Relaxed point defects in GaSc3O6 (P1)

Each is one defect in a periodic cell, named by the atoms that it adds and removes. Nearby atoms may have rearranged, and its site needn't be the most stable one. Unless it was free, the lattice is the bulk crystal's, which may come from another functional.

One O vacancy (Ga8O47Sc24), relaxed in r2SCAN:
79
Lattice="5.6432 5.8463 5.9866 -6.1299 6.4003 -6.0411 -18.4117 6.4905 -5.9258" pbc="T T T"
Sc -21.998 12.418 -10.555
O -21.073 13.86 -9.475
Sc -18.074 11.145 -8.533
O -19.178 12.851 -7.826
O -14.701 8.99 -7.169
O -18.26 10.749 -6.453
O -12.096 10.741 -6.541
O -18.52 16.911 -6.515
Ga -10.871 9.024 -6.362
O -10.395 7.076 -6.283
Ga -17.369 15.249 -6.313
O -16.545 7.185 -6.153
O -16.795 13.323 -6.221
Ga -12.276 6.46 -5.991
Ga -18.662 12.633 -5.965
Ga -18.397 6.556 -5.945
O -14.469 11.918 -5.781
Ga -16.976 9.235 -5.684
Sc -13.79 9.922 -5.7
O -12.473 8.328 -5.429
O -9.896 9.908 -4.99
O -16.313 16.087 -4.966
Sc -9.704 5.968 -4.577
Sc -9.964 12.101 -4.595
Sc -16.098 12.256 -4.532
O -5.644 6.134 -4.162
O -12.038 12.27 -4.173
O -11.766 6.152 -4.124
O -7.499 9.839 -3.559
O -13.687 9.866 -3.58
O -13.932 16.014 -3.556
O -8.805 7.429 -3.488
O -9.044 13.537 -3.519
O -15.206 13.621 -3.454
Sc -12.825 7.805 -3.352
Sc -6.704 7.796 -3.373
Sc -13.053 13.983 -3.407
Sc -3.083 3.199 -3.017
Sc -3.285 9.266 -2.965
Sc -9.47 9.354 -2.986
Sc -9.724 15.464 -3.018
Sc -5.837 4.762 -2.564
O -3.742 5.111 -2.608
O -9.853 5.163 -2.574
Sc -6.075 10.895 -2.579
O -10.145 11.283 -2.589
O -11.638 15.039 -2.573
Sc -12.242 10.93 -2.541
O -5.032 2.692 -2.282
O -5.252 8.817 -2.28
O -11.435 8.869 -2.266
O -7.161 12.541 -1.868
O -6.932 6.412 -1.823
O -13.289 12.611 -1.827
Sc -9.001 6.635 -1.459
Sc -2.835 6.577 -1.502
Sc -9.259 12.784 -1.467
O -2.561 2.532 -1.152
O -2.663 8.645 -1.22
O -8.913 8.713 -1.149
O -6.275 10.437 -0.52
Ga -5.117 8.797 -0.288
O -4.517 6.88 -0.225
Ga -6.388 6.193 0.019
O -2.139 5.537 0.199
O -8.527 11.727 0.229
O -2.363 11.685 0.153
Sc -1.88 9.635 0.328
Sc -1.649 3.486 0.35
Sc -8.072 9.674 0.375
O -0.523 8.009 0.526
O -0.316 1.882 0.614
O -6.712 8.042 0.555
O -3.986 9.653 0.969
O 0.255 5.858 1.838
O -1.602 9.552 2.419
Sc -0.821 7.522 2.611
O 2.187 4.806 3.313
Sc 3.055 6.304 4.489
